Relaxed structures from a DFT study of these cases:
- a 2-atom Ti cluster on graphene
- a single Ti adatom on graphene
- a 3-atom Ti cluster on graphene
- a 4-atom Ti cluster on graphene
- a 5-atom Ti cluster on graphene
- a 6-atom Ti cluster on graphene

They can include metastable forms and reference structures, such as a clean host or a free molecule. Learned potentials proposed many of the starting structures, and made any amorphous part.

A slab (C50Ti3, net moment 5.2 μB), relaxed in rev-vdW-DF2:
53
Lattice="12.3195 0 0 6.1598 10.669 0 0 0 18.5679" pbc="T T F"
C 2.458 0 2.02
C 1.231 0.712 2.028
C 3.682 0.714 2.036
C 6.15 0.717 2.038
C 8.646 0.719 2.006
C 11.094 0.711 2.021
C 1.232 2.134 2.03
C 3.69 2.137 2.045
C 8.638 2.145 1.96
C 11.094 2.138 2.002
C 6.155 2.156 2.006
C 2.462 2.847 2.038
C 12.323 2.846 2.012
C 4.918 2.855 2.036
C 7.394 2.862 1.958
C 9.871 2.856 1.977
C 2.464 4.267 2.03
C 4.924 4.273 2.02
C 7.394 4.285 1.976
C 9.861 4.272 1.969
C 12.322 4.267 2
C 3.694 4.98 2.028
C 6.16 4.986 2.001
C 8.624 4.985 1.968
C 11.091 4.977 1.978
C 13.552 4.976 2.012
C 3.697 6.401 2.029
C 6.159 6.404 2.012
C 8.621 6.403 1.977
C 11.087 6.395 1.969
C 13.552 6.394 2.002
C 4.928 7.113 2.031
C 7.39 7.114 2
C 9.85 7.109 1.969
C 12.317 7.094 1.978
C 14.787 7.108 2.021
C 4.93 8.534 2.039
C 7.389 8.534 2.012
C 9.841 8.524 1.977
C 12.317 8.518 1.959
C 14.793 8.525 2.038
C 6.16 9.246 2.03
C 8.617 9.242 2.001
C 11.074 9.236 1.958
C 13.556 9.224 2.006
C 16.02 9.244 2.046
C 6.161 10.668 2.028
C 11.065 10.662 2.005
C 13.561 10.663 2.04
C 16.029 10.666 2.037
Ti 7.385 1.413 3.857
Ti 12.325 9.968 3.855
Ti 6.777 0.358 6.105

A slab (C50Ti4, net moment 5 μB), relaxed in r2SCAN+rVV10:
54
Lattice="12.2745 0 0 6.1372 10.63 0 0 0 18.5" pbc="T T F"
C 7.366 0.002 1.944
C 9.818 0.002 1.941
C 8.592 0.708 1.935
C 8.593 2.124 1.941
C 1.22 0.689 2.02
C 3.686 0.69 2.024
C 6.141 0.705 1.956
C 11.041 0.705 1.951
C 6.155 2.118 1.956
C 11.03 2.116 1.952
C 4.923 2.826 1.967
C 7.368 2.831 1.952
C 9.813 2.831 1.951
C 12.26 2.826 1.962
C 4.94 4.246 2.044
C 7.373 4.254 1.97
C 9.814 4.255 1.972
C 6.155 4.965 2.016
C 8.591 4.964 1.975
C 11.026 4.964 2.02
C 6.147 6.384 2.02
C 8.593 6.38 1.997
C 11.04 6.383 2.025
C 15.967 6.407 2.043
C 4.922 7.1 2.016
C 7.368 7.088 2.003
C 9.816 7.088 2.006
C 12.261 7.099 2.024
C 14.729 7.103 1.967
C 4.916 8.51 1.971
C 7.367 8.503 1.997
C 9.819 8.503 2.002
C 12.271 8.509 1.978
C 14.731 8.524 1.956
C 6.14 9.21 1.975
C 8.592 9.208 2.006
C 11.044 9.211 1.983
C 13.5 9.219 1.956
C 15.956 9.218 1.952
C 6.137 10.624 1.972
C 8.593 10.621 2.025
C 11.049 10.624 1.979
C 3.704 2.105 2.051
C 13.48 2.104 2.053
C 2.454 2.813 2.144
C 12.245 4.244 2.052
C 2.455 4.252 2.063
C 3.703 4.973 2.146
C 13.482 4.971 2.144
C 13.494 6.407 2.051
Ti 3.734 3.514 3.918
Ti 13.456 3.517 3.909
Ti 14.729 5.729 3.917
Ti 2.47 4.26 6.179

A slab (C50Ti4, net moment 1.3 μB), relaxed in r2SCAN+rVV10:
54
Lattice="12.2745 0 0 6.1372 10.63 0 0 0 18.5" pbc="T T F"
C 4.906 0 1.949
C 1.242 2.136 1.941
C 2.47 2.843 1.945
C 13.502 6.375 1.95
C 12.26 8.495 1.94
C 11.044 9.21 1.95
C 13.487 9.205 1.93
C 1.256 0.716 2.026
C 3.685 0.707 1.951
C 6.118 0.713 1.981
C 3.685 2.129 1.953
C 6.127 2.129 1.989
C 8.579 2.151 2.032
C 4.907 2.836 1.967
C 7.347 2.847 2.006
C 9.805 2.858 2.035
C 12.297 2.858 2.022
C 2.459 4.253 1.952
C 4.909 4.252 1.973
C 7.359 4.255 1.989
C 9.818 4.273 2.008
C 12.28 4.271 1.986
C 3.683 4.957 1.969
C 6.135 4.958 1.983
C 8.592 4.967 1.99
C 11.05 4.971 1.992
C 13.504 4.964 1.951
C 3.679 6.368 1.995
C 6.137 6.372 1.996
C 8.595 6.379 1.984
C 11.047 6.382 1.968
C 4.913 7.064 2.016
C 7.37 7.083 1.997
C 9.82 7.087 1.973
C 12.27 7.086 1.951
C 14.724 7.067 1.984
C 4.927 8.48 2.044
C 7.383 8.49 2.018
C 9.822 8.502 1.969
C 14.709 8.483 2.018
C 6.149 9.186 2.046
C 8.602 9.21 1.998
C 8.612 10.625 1.989
C 13.471 10.622 2.011
C 8.566 0.717 2.11
C 11.057 0.717 2.112
C 11.053 2.153 2.117
C 15.954 9.188 2.116
C 6.16 10.62 2.122
C 15.944 10.626 2.109
Ti 12.374 1.415 3.905
Ti 14.673 9.829 3.897
Ti 9.764 1.506 3.952
Ti 17.25 9.803 4.002

A slab (C50Ti4, net moment 2 μB), relaxed in r2SCAN+rVV10:
54
Lattice="12.2745 0 0 6.1372 10.63 0 0 0 18.5" pbc="T T F"
C 8.616 4.947 1.88
C 6.114 6.392 1.878
C 2.454 0.014 2.037
C 9.821 0.002 2.022
C 12.272 0.001 2.013
C 1.229 0.713 2.031
C 3.678 0.712 2.047
C 6.138 0.695 2.037
C 8.594 0.708 2.013
C 11.045 0.707 2.022
C 1.23 2.124 2.035
C 3.67 2.119 2.036
C 6.14 2.115 1.995
C 8.602 2.109 1.988
C 11.056 2.122 2.02
C 2.452 2.831 2.031
C 4.9 2.832 1.994
C 7.369 2.816 1.962
C 9.83 2.823 1.994
C 12.278 2.833 2.024
C 4.891 4.247 1.961
C 7.381 4.246 1.973
C 9.841 4.239 1.953
C 12.282 4.247 2.02
C 14.727 4.253 2.012
C 3.662 4.961 1.986
C 6.123 4.971 1.972
C 11.062 4.957 1.994
C 13.503 4.963 2.021
C 8.606 6.367 1.974
C 11.067 6.377 1.987
C 13.501 6.376 2.021
C 15.942 6.382 1.993
C 4.888 7.099 1.951
C 7.348 7.093 1.972
C 9.838 7.091 1.962
C 12.276 7.085 2.013
C 14.722 7.092 2.02
C 7.36 8.523 1.961
C 9.83 8.507 1.994
C 12.278 8.508 2.031
C 14.726 8.506 2.024
C 17.174 8.515 1.993
C 6.127 9.23 1.986
C 8.59 9.223 1.995
C 11.059 9.219 2.037
C 13.499 9.214 2.036
C 15.949 9.217 2.02
C 11.052 10.627 2.047
C 13.5 10.625 2.032
Ti 6.198 3.654 3.827
Ti 8.53 7.686 3.827
Ti 8.455 5.043 4.066
Ti 6.27 6.298 4.063

A slab (C50Ti4, net moment 4.7 μB), relaxed in r2SCAN+rVV10:
54
Lattice="12.2745 0 0 6.1372 10.63 0 0 0 18.5" pbc="T T F"
C 6.139 2.127 1.938
C 8.59 2.127 1.939
C 7.365 2.835 1.931
C 7.365 4.25 1.939
C 6.143 4.958 1.95
C 0.001 -0.001 1.999
C 2.454 -0.001 2
C 4.905 0.004 1.974
C 7.365 0.02 1.952
C 9.825 0.004 1.972
C 1.228 0.705 2.006
C 3.679 0.707 1.978
C 6.137 0.715 1.951
C 8.592 0.715 1.95
C 11.05 0.707 1.978
C 1.228 2.115 2.025
C 3.683 2.119 1.973
C 11.046 2.119 1.975
C 2.461 2.816 2.021
C 4.915 2.831 1.95
C 9.815 2.831 1.952
C 12.269 2.816 2.022
C 4.927 4.242 1.952
C 9.803 4.242 1.955
C 3.697 4.952 1.964
C 8.587 4.958 1.952
C 11.032 4.952 1.968
C 3.712 6.371 2.048
C 6.143 6.38 1.972
C 8.586 6.38 1.975
C 4.929 7.091 2.019
C 7.365 7.09 1.978
C 9.801 7.091 2.023
C 4.919 8.509 2.022
C 7.365 8.505 1.999
C 9.81 8.509 2.026
C 14.738 8.533 2.047
C 6.141 9.215 2.004
C 8.589 9.215 2.006
C 11.034 9.227 2.022
C 13.502 9.229 1.964
C 15.97 9.227 2.019
C 2.476 4.23 2.05
C 12.254 4.23 2.051
C 13.502 4.938 2.146
C 11.017 6.371 2.053
C 13.502 6.378 2.065
C 12.255 7.098 2.147
C 14.749 7.098 2.144
C 12.266 8.533 2.051
Ti 12.225 5.641 3.913
Ti 14.781 5.642 3.916
Ti 13.504 7.853 3.912
Ti 13.498 6.365 6.175

A slab (C50Ti4, net moment 1.5 μB), relaxed in PBEsol:
54
Lattice="12.294 0 0 6.147 10.6469 0 0 0 18.5294" pbc="T T F"
C 3.691 0.709 1.95
C 1.245 2.139 1.929
C 3.691 2.132 1.946
C 2.473 2.847 1.932
C 2.463 4.26 1.946
C 13.522 6.385 1.949
C 12.29 7.096 1.945
C 12.28 8.509 1.932
C 11.061 9.225 1.946
C 13.508 9.219 1.93
C 4.914 0 1.951
C 1.258 0.719 2.029
C 6.127 0.715 1.994
C 6.136 2.131 1.999
C 4.915 2.841 1.966
C 7.358 2.852 2.022
C 9.819 2.866 2.049
C 12.318 2.861 2.032
C 4.917 4.258 1.972
C 7.371 4.263 2
C 9.833 4.281 2.021
C 12.3 4.278 1.992
C 3.689 4.965 1.967
C 6.144 4.966 1.988
C 8.605 4.976 2
C 11.068 4.979 1.997
C 13.526 4.972 1.95
C 3.684 6.378 1.999
C 6.148 6.382 2.002
C 8.609 6.389 1.988
C 11.065 6.391 1.966
C 4.92 7.076 2.025
C 7.382 7.094 2.002
C 9.836 7.099 1.971
C 14.748 7.078 1.991
C 7.394 8.504 2.026
C 9.838 8.515 1.967
C 14.731 8.497 2.029
C 8.617 9.226 2
C 8.625 10.641 1.991
C 13.493 10.637 2.035
C 8.582 0.719 2.118
C 11.075 0.719 2.086
C 8.591 2.157 2.05
C 11.068 2.154 2.116
C 4.937 8.491 2.061
C 6.16 9.198 2.061
C 15.98 9.204 2.128
C 6.168 10.638 2.128
C 15.97 10.643 2.086
Ti 12.352 1.415 3.85
Ti 9.802 1.476 3.932
Ti 14.727 9.885 3.854
Ti 17.256 9.86 3.99

A slab (C50Ti4, net moment 1.6 μB), relaxed in rev-vdW-DF2:
54
Lattice="12.3195 0 0 6.1598 10.669 0 0 0 18.5679" pbc="T T F"
C 1.246 2.142 1.931
C 2.476 2.852 1.942
C 12.308 8.528 1.943
C 13.538 9.239 1.931
C 4.924 0 1.96
C 1.258 0.718 2.024
C 3.699 0.71 1.96
C 6.142 0.716 1.994
C 3.698 2.136 1.958
C 6.149 2.136 2.002
C 8.61 2.16 2.042
C 4.925 2.846 1.979
C 7.374 2.857 2.023
C 9.84 2.87 2.042
C 12.341 2.866 2.024
C 2.467 4.269 1.958
C 4.927 4.267 1.987
C 7.386 4.271 2.01
C 9.854 4.288 2.023
C 12.325 4.285 1.992
C 3.696 4.975 1.981
C 6.157 4.976 2.003
C 8.623 4.986 2.01
C 11.091 4.989 2.001
C 13.553 4.982 1.959
C 3.692 6.391 2.007
C 6.16 6.395 2.017
C 8.627 6.403 2.003
C 11.088 6.405 1.979
C 13.551 6.399 1.959
C 4.931 7.092 2.034
C 7.397 7.109 2.017
C 9.857 7.113 1.988
C 12.317 7.111 1.957
C 14.779 7.094 1.994
C 7.408 8.522 2.034
C 9.859 8.534 1.982
C 14.765 8.517 2.023
C 8.634 9.245 2.009
C 11.085 9.244 1.959
C 8.642 10.663 1.995
C 13.523 10.661 2.025
C 8.603 0.719 2.095
C 11.096 0.721 2.073
C 11.091 2.155 2.094
C 4.946 8.511 2.064
C 6.172 9.218 2.064
C 16.013 9.226 2.121
C 6.179 10.66 2.121
C 16.003 10.666 2.073
Ti 12.366 1.406 3.892
Ti 14.774 9.908 3.891
Ti 9.827 1.47 3.962
Ti 17.307 9.853 4.064

A slab (C50Ti4, net moment 4.5 μB), relaxed in PBEsol:
54
Lattice="12.294 0 0 6.147 10.6469 0 0 0 18.5294" pbc="T T F"
C 6.149 2.131 1.938
C 8.604 2.131 1.938
C 7.376 2.839 1.93
C 7.376 4.257 1.938
C 0.001 -0.001 2.007
C 2.458 -0.001 2.007
C 4.913 0.005 1.979
C 7.376 0.02 1.953
C 9.84 0.005 1.978
C 1.229 0.706 2.014
C 3.685 0.708 1.984
C 6.146 0.716 1.952
C 8.607 0.716 1.952
C 11.068 0.708 1.984
C 1.229 2.119 2.033
C 3.69 2.123 1.979
C 11.063 2.123 1.979
C 2.465 2.821 2.029
C 4.922 2.836 1.952
C 9.83 2.836 1.952
C 12.288 2.821 2.029
C 4.935 4.249 1.953
C 9.818 4.249 1.954
C 3.704 4.96 1.965
C 6.152 4.966 1.952
C 8.6 4.966 1.952
C 11.049 4.96 1.966
C 6.153 6.39 1.978
C 8.6 6.39 1.979
C 13.523 6.388 2.043
C 4.936 7.102 2.028
C 7.376 7.102 1.984
C 9.817 7.102 2.029
C 4.926 8.523 2.031
C 7.376 8.519 2.007
C 9.827 8.523 2.032
C 6.15 9.229 2.013
C 8.603 9.229 2.013
C 11.052 9.241 2.029
C 13.523 9.245 1.965
C 15.995 9.241 2.028
C 2.481 4.238 2.054
C 12.272 4.237 2.055
C 13.523 4.949 2.143
C 3.718 6.38 2.053
C 11.035 6.38 2.055
C 12.277 7.108 2.143
C 14.77 7.108 2.142
C 12.287 8.548 2.054
C 14.76 8.548 2.053
Ti 12.258 5.658 3.885
Ti 14.791 5.657 3.884
Ti 13.524 7.851 3.884
Ti 13.523 6.389 6.142

A slab (C50Ti4, net moment 4.5 μB), relaxed in rev-vdW-DF2:
54
Lattice="12.3195 0 0 6.1598 10.669 0 0 0 18.5679" pbc="T T F"
C 7.392 2.845 1.943
C 0.001 -0.001 2.014
C 2.463 -0.001 2.014
C 4.923 0.004 1.984
C 7.392 0.019 1.961
C 9.86 0.004 1.984
C 1.232 0.708 2.019
C 3.693 0.71 1.991
C 6.159 0.717 1.961
C 8.624 0.717 1.961
C 11.091 0.71 1.991
C 1.232 2.124 2.034
C 3.697 2.128 1.985
C 6.162 2.135 1.951
C 8.622 2.135 1.95
C 11.086 2.128 1.985
C 2.469 2.829 2.029
C 4.932 2.842 1.961
C 9.851 2.842 1.961
C 12.314 2.829 2.029
C 4.944 4.258 1.961
C 7.392 4.266 1.95
C 9.839 4.258 1.961
C 3.711 4.97 1.968
C 6.165 4.977 1.961
C 8.618 4.977 1.961
C 11.073 4.97 1.968
C 6.166 6.403 1.984
C 8.618 6.403 1.984
C 13.552 6.402 2.042
C 4.945 7.116 2.029
C 7.392 7.116 1.991
C 9.839 7.116 2.028
C 4.936 8.54 2.033
C 7.392 8.537 2.014
C 9.847 8.54 2.033
C 6.162 9.248 2.019
C 8.621 9.248 2.019
C 11.076 9.259 2.028
C 13.552 9.264 1.968
C 16.027 9.259 2.028
C 2.484 4.247 2.051
C 12.299 4.247 2.051
C 13.552 4.96 2.139
C 3.724 6.394 2.051
C 11.059 6.394 2.051
C 12.303 7.122 2.139
C 14.8 7.122 2.139
C 12.312 8.563 2.051
C 14.791 8.563 2.051
Ti 12.281 5.668 3.926
Ti 14.822 5.668 3.926
Ti 13.552 7.869 3.926
Ti 13.552 6.398 6.194

A slab (C50Ti5, net moment 3.1 μB), relaxed in r2SCAN+rVV10:
55
Lattice="12.2745 0 0 6.1372 10.63 0 0 0 18.5" pbc="T T F"
C 8.589 6.351 1.527
C 7.368 7.076 1.571
C 9.833 7.073 1.605
C 7.368 8.519 1.568
C 8.593 9.235 1.614
C 9.825 8.51 1.654
C 8.601 4.949 1.785
C 2.461 0.016 1.866
C 9.829 4.242 1.915
C 11.053 4.948 1.934
C 6.149 6.383 1.925
C 11.045 6.369 1.852
C 6.155 9.212 1.871
C 11.043 9.216 1.922
C 0.008 0.009 1.99
C 4.91 0.011 2.006
C 1.245 0.725 1.988
C 3.692 0.72 1.979
C 9.823 2.837 2.046
C 7.37 4.248 1.979
C 6.145 4.953 2.02
C 4.901 7.073 2.05
C 9.809 0.005 2.118
C 6.133 0.712 2.111
C 11.044 0.718 2.072
C 1.235 2.131 2.074
C 3.687 2.131 2.08
C 6.14 2.128 2.121
C 8.588 2.126 2.095
C 11.048 2.137 2.084
C 2.46 2.836 2.099
C 4.914 2.84 2.118
C 7.368 2.829 2.093
C 12.276 2.838 2.081
C 4.912 4.249 2.122
C 12.274 4.249 2.061
C 2.455 4.251 2.145
C 13.501 4.958 2.128
C 12.263 7.08 2.065
C 4.912 8.498 2.08
C 12.262 8.502 2.077
C 7.359 0.004 2.156
C 8.577 0.716 2.15
C 3.679 4.955 2.154
C 13.495 6.369 2.162
C 15.945 6.371 2.166
C 14.716 7.08 2.2
C 14.707 8.502 2.197
C 13.494 9.211 2.174
C 15.936 9.217 2.154
Ti 7.719 6.241 3.622
Ti 10.336 7.767 3.732
Ti 7.764 8.894 3.736
Ti 17.363 9.84 3.888
Ti 5.519 7.441 4.168

A slab (C50Ti5, net moment 4 μB), relaxed in r2SCAN+rVV10:
55
Lattice="12.2745 0 0 6.1372 10.63 0 0 0 18.5" pbc="T T F"
C 4.909 0.004 1.924
C 11.048 4.97 1.948
C 8.591 6.374 1.946
C 11.048 6.382 1.923
C 13.504 6.376 1.948
C 9.825 7.085 1.921
C 12.271 7.085 1.923
C 9.835 8.493 1.911
C 12.261 8.494 1.915
C 8.607 9.205 1.919
C 11.048 9.207 1.909
C 13.488 9.205 1.932
C 3.697 0.713 1.953
C 6.121 0.713 1.965
C 1.24 2.146 1.993
C 3.688 2.129 1.978
C 6.128 2.129 1.984
C 8.578 2.148 2.002
C 2.47 2.845 1.98
C 4.908 2.836 1.983
C 7.347 2.845 1.989
C 9.803 2.859 2
C 12.291 2.857 1.996
C 2.46 4.253 1.975
C 4.909 4.25 1.999
C 7.358 4.253 1.978
C 9.816 4.273 1.963
C 12.278 4.275 1.963
C 3.684 4.957 2
C 6.134 4.956 2.001
C 8.59 4.964 1.955
C 13.503 4.965 1.956
C 3.682 6.368 2.039
C 6.138 6.367 2.036
C 7.372 7.068 2.003
C 14.723 7.07 2.006
C 7.389 8.483 2.022
C 14.705 8.484 2.027
C 8.618 10.623 1.969
C 13.472 10.623 1.997
C 9.802 0.002 2.13
C 1.254 0.717 2.078
C 8.568 0.717 2.074
C 11.047 2.152 2.065
C 4.91 7.064 2.089
C 4.912 8.478 2.146
C 6.151 9.194 2.131
C 6.156 10.626 2.136
C 11.049 0.73 2.162
C 15.945 9.192 2.157
Ti 9.735 1.523 3.936
Ti 7.496 9.848 3.901
Ti 14.628 9.856 3.914
Ti 12.318 1.607 3.958
Ti 17.183 9.613 4.081

A slab (C50Ti5, net moment 6 μB), relaxed in r2SCAN+rVV10:
55
Lattice="12.2745 0 0 6.1372 10.63 0 0 0 18.5" pbc="T T F"
C 9.813 7.084 1.949
C 9.814 8.507 1.95
C 0.006 0.007 1.996
C 2.454 0 1.961
C 4.902 0.007 1.985
C 7.357 0.029 2.029
C 9.829 0.03 2.044
C 1.228 0.708 1.969
C 3.678 0.708 1.967
C 6.123 0.723 1.999
C 8.595 0.728 1.969
C 11.059 0.723 2.004
C 1.227 2.12 1.966
C 3.681 2.12 1.971
C 6.135 2.13 1.974
C 8.593 2.146 1.967
C 11.05 2.13 1.968
C 2.454 2.816 1.967
C 4.911 2.83 1.976
C 7.367 2.84 1.971
C 9.819 2.841 1.967
C 12.272 2.829 1.964
C 2.456 4.232 1.968
C 4.922 4.239 2.011
C 12.262 4.238 1.987
C 7.369 4.253 1.973
C 9.818 4.252 1.963
C 3.69 4.93 2.043
C 13.493 4.931 2.023
C 6.144 4.955 2.001
C 8.593 4.96 1.96
C 11.04 4.953 1.976
C 6.159 6.371 2.002
C 8.594 6.376 1.951
C 11.03 6.37 1.972
C 4.94 7.09 2.043
C 7.371 7.084 1.963
C 12.246 7.086 1.989
C 4.94 8.503 2.038
C 7.371 8.507 1.962
C 12.245 8.502 1.998
C 6.156 9.22 1.999
C 8.591 9.216 1.952
C 11.026 9.221 1.977
C 13.482 6.361 2.086
C 14.725 7.074 2.126
C 14.724 8.517 2.125
C 13.481 9.229 2.088
C 3.703 6.36 2.158
C 15.978 9.231 2.157
Ti 14.703 5.601 3.934
Ti 13.37 7.798 3.94
Ti 14.692 9.993 3.931
Ti 16.126 7.788 4.017
Ti 14.844 7.799 6.123

A slab (C50Ti5, net moment 3.8 μB), relaxed in r2SCAN+rVV10:
55
Lattice="12.2745 0 0 6.1372 10.63 0 0 0 18.5" pbc="T T F"
C 4.91 0.004 1.923
C 11.047 4.97 1.949
C 8.591 6.374 1.946
C 11.047 6.381 1.925
C 9.824 7.085 1.921
C 12.271 7.085 1.925
C 9.834 8.494 1.908
C 12.26 8.493 1.916
C 8.607 9.205 1.915
C 11.047 9.207 1.907
C 13.488 9.204 1.932
C 3.698 0.713 1.954
C 6.121 0.714 1.964
C 1.241 2.146 1.995
C 3.689 2.129 1.982
C 6.129 2.13 1.983
C 8.579 2.148 1.996
C 2.47 2.846 1.985
C 4.909 2.836 1.986
C 7.347 2.846 1.986
C 9.803 2.859 1.995
C 12.291 2.858 1.994
C 2.46 4.253 1.979
C 4.91 4.251 2.003
C 7.359 4.253 1.977
C 9.817 4.274 1.961
C 12.277 4.274 1.964
C 3.685 4.957 2.005
C 6.134 4.957 2.002
C 8.59 4.964 1.954
C 13.503 4.965 1.958
C 3.682 6.367 2.041
C 6.138 6.367 2.036
C 13.503 6.375 1.951
C 7.372 7.07 2.002
C 14.722 7.07 2.008
C 7.389 8.483 2.018
C 14.705 8.483 2.028
C 8.618 10.624 1.97
C 13.472 10.623 1.994
C 9.802 0.001 2.126
C 1.253 0.717 2.076
C 8.569 0.717 2.069
C 11.047 2.152 2.061
C 4.91 7.063 2.09
C 6.15 9.194 2.135
C 6.156 10.627 2.133
C 11.049 0.73 2.159
C 4.912 8.476 2.151
C 15.945 9.192 2.161
Ti 9.729 1.529 3.934
Ti 7.498 9.854 3.892
Ti 14.63 9.865 3.908
Ti 12.315 1.605 3.957
Ti 17.187 9.616 4.08

A slab (C50Ti5, net moment 5.7 μB), relaxed in r2SCAN+rVV10:
55
Lattice="12.2745 0 0 6.1372 10.63 0 0 0 18.5" pbc="T T F"
C 3.685 0.708 1.948
C 3.682 2.12 1.946
C 13.5 2.127 1.948
C 2.45 2.831 1.946
C 2.46 0.004 1.96
C 4.909 0 1.957
C 7.359 0.003 1.968
C 9.813 0.018 2.008
C 12.278 0.02 2
C 1.229 0.715 1.96
C 6.136 0.706 1.962
C 8.59 0.712 1.971
C 11.045 0.718 1.997
C 6.139 2.117 1.978
C 8.594 2.122 1.968
C 11.048 2.128 1.969
C 4.907 2.814 1.972
C 7.371 2.816 1.992
C 9.825 2.832 1.967
C 12.275 2.834 1.957
C 4.895 4.228 1.994
C 7.386 4.231 2.026
C 9.836 4.242 1.966
C 12.273 4.249 1.963
C 14.713 4.24 1.973
C 3.669 4.936 1.994
C 8.61 4.953 1.969
C 11.052 4.957 1.968
C 13.493 4.957 1.98
C 8.622 6.37 2.046
C 11.051 6.378 1.972
C 13.483 6.374 1.994
C 9.838 7.09 2.008
C 12.27 7.087 1.969
C 14.7 7.095 2.029
C 7.377 8.531 2.042
C 9.829 8.507 1.997
C 12.27 8.508 1.968
C 14.713 8.516 1.971
C 6.154 9.237 2.043
C 8.608 9.226 1.999
C 11.048 9.215 1.969
C 13.485 9.223 1.967
C 15.935 9.235 2.047
C 6.142 4.935 2.089
C 6.147 6.367 2.135
C 15.932 6.369 2.09
C 4.896 7.09 2.136
C 7.392 7.096 2.16
C 17.178 8.532 2.161
Ti 4.844 5.554 3.942
Ti 7.411 5.605 3.934
Ti 15.878 7.8 3.937
Ti 6.22 7.938 4.025
Ti 5.588 6.839 6.123

A slab (C50Ti5), relaxed in PBEsol:
55
Lattice="12.294 0 0 6.147 10.6469 0 0 0 18.5294" pbc="T T F"
C 4.918 0.006 1.923
C 9.84 7.095 1.948
C 12.289 7.095 1.949
C 9.849 8.505 1.908
C 12.28 8.505 1.91
C 8.613 9.214 1.874
C 11.064 9.219 1.906
C 13.516 9.214 1.878
C 8.631 10.64 1.941
C 13.498 10.64 1.944
C 0.019 0.001 1.984
C 9.816 0.001 1.987
C 1.245 0.718 1.952
C 3.705 0.717 1.956
C 6.13 0.717 1.957
C 8.59 0.718 1.956
C 11.065 0.727 2.015
C 3.696 2.133 2.001
C 6.14 2.133 2.002
C 1.242 2.153 1.973
C 8.593 2.153 1.975
C 11.065 2.151 1.964
C 2.472 2.848 2.01
C 4.918 2.843 2.03
C 7.363 2.848 2.011
C 9.824 2.863 1.982
C 12.306 2.863 1.981
C 2.464 4.262 2.038
C 7.372 4.262 2.038
C 9.836 4.277 2.003
C 12.294 4.277 2.003
C 8.603 4.972 2.014
C 11.065 4.975 1.995
C 13.527 4.972 2.014
C 8.606 6.382 1.994
C 11.065 6.391 1.964
C 13.524 6.382 1.996
C 7.383 7.08 2.043
C 14.747 7.08 2.046
C 7.394 8.497 1.982
C 14.734 8.498 1.988
C 4.918 4.258 2.078
C 3.691 4.966 2.084
C 6.145 4.966 2.084
C 3.686 6.381 2.118
C 6.15 6.381 2.115
C 6.158 9.209 2.139
C 15.971 9.209 2.146
C 4.918 7.085 2.161
C 4.918 8.498 2.198
Ti 9.823 1.314 3.846
Ti 12.309 1.307 3.845
Ti 7.473 9.949 3.764
Ti 14.655 9.951 3.768
Ti 17.207 9.583 4.358

A slab (C50Ti5), relaxed in rev-vdW-DF2:
55
Lattice="12.3195 0 0 6.1598 10.669 0 0 0 18.5679" pbc="T T F"
C 4.928 0.006 1.93
C 9.869 8.523 1.914
C 12.307 8.523 1.922
C 8.631 9.234 1.877
C 11.088 9.239 1.916
C 13.545 9.234 1.891
C 8.647 10.662 1.945
C 0.018 0.001 1.995
C 9.838 0.002 2.006
C 1.247 0.719 1.959
C 3.711 0.718 1.961
C 6.144 0.718 1.963
C 8.609 0.718 1.967
C 11.088 0.729 2.033
C 3.702 2.137 2.008
C 6.153 2.137 2.006
C 1.245 2.155 1.983
C 8.611 2.155 1.981
C 11.087 2.157 1.967
C 4.928 2.849 2.035
C 2.476 2.853 2.018
C 7.38 2.853 2.014
C 9.846 2.867 1.983
C 12.329 2.867 1.988
C 2.468 4.271 2.047
C 7.388 4.271 2.038
C 9.856 4.284 2.003
C 12.319 4.284 2.008
C 8.621 4.984 2.012
C 11.087 4.985 1.998
C 13.554 4.983 2.022
C 8.624 6.396 1.99
C 11.088 6.404 1.971
C 13.551 6.395 2.005
C 7.397 7.096 2.03
C 9.861 7.11 1.951
C 12.314 7.11 1.96
C 7.407 8.516 1.967
C 14.767 8.516 1.998
C 13.528 10.662 1.955
C 4.928 4.267 2.082
C 3.697 4.976 2.09
C 6.158 4.977 2.082
C 3.692 6.395 2.119
C 6.163 6.395 2.104
C 14.777 7.095 2.053
C 6.17 9.227 2.122
C 4.928 7.102 2.151
C 4.93 8.515 2.187
C 16.006 9.228 2.155
Ti 7.478 9.954 3.807
Ti 14.685 9.963 3.824
Ti 9.845 1.305 3.897
Ti 12.334 1.283 3.906
Ti 17.224 9.611 4.476

A slab (C50Ti5, net moment 5.2 μB), relaxed in PBEsol:
55
Lattice="12.294 0 0 6.147 10.6469 0 0 0 18.5294" pbc="T T F"
C 2.463 0.005 1.958
C 4.918 0 1.969
C 7.371 0.002 1.985
C 9.829 0.019 2.017
C 12.297 0.02 1.991
C 1.231 0.716 1.959
C 3.69 0.709 1.956
C 6.145 0.707 1.979
C 8.604 0.713 1.989
C 11.062 0.719 2
C 3.686 2.123 1.954
C 6.15 2.12 1.994
C 8.608 2.126 1.988
C 11.066 2.132 1.981
C 13.522 2.131 1.956
C 2.454 2.834 1.954
C 4.915 2.819 1.982
C 7.382 2.82 2.011
C 9.841 2.837 1.985
C 12.294 2.839 1.969
C 4.902 4.234 1.995
C 7.4 4.237 2.041
C 9.852 4.249 1.983
C 14.736 4.247 1.982
C 12.292 4.256 1.979
C 3.675 4.943 1.995
C 8.624 4.958 1.974
C 11.069 4.965 1.985
C 13.514 4.966 1.994
C 8.636 6.379 2.048
C 11.069 6.388 1.989
C 13.504 6.384 2.011
C 9.855 7.102 2.016
C 12.29 7.098 1.988
C 14.722 7.108 2.041
C 7.39 8.544 2.007
C 9.845 8.52 2
C 12.289 8.521 1.985
C 14.735 8.528 1.975
C 8.622 9.239 1.99
C 11.066 9.23 1.981
C 13.507 9.237 1.983
C 15.959 9.249 2.048
C 6.163 9.252 2.007
C 6.152 4.943 2.096
C 6.158 6.38 2.084
C 15.958 6.38 2.097
C 4.905 7.104 2.084
C 7.401 7.106 2.114
C 17.207 8.543 2.114
Ti 4.857 5.573 3.907
Ti 7.393 5.663 3.891
Ti 15.961 7.814 3.892
Ti 6.213 7.922 3.929
Ti 5.536 6.751 6.086
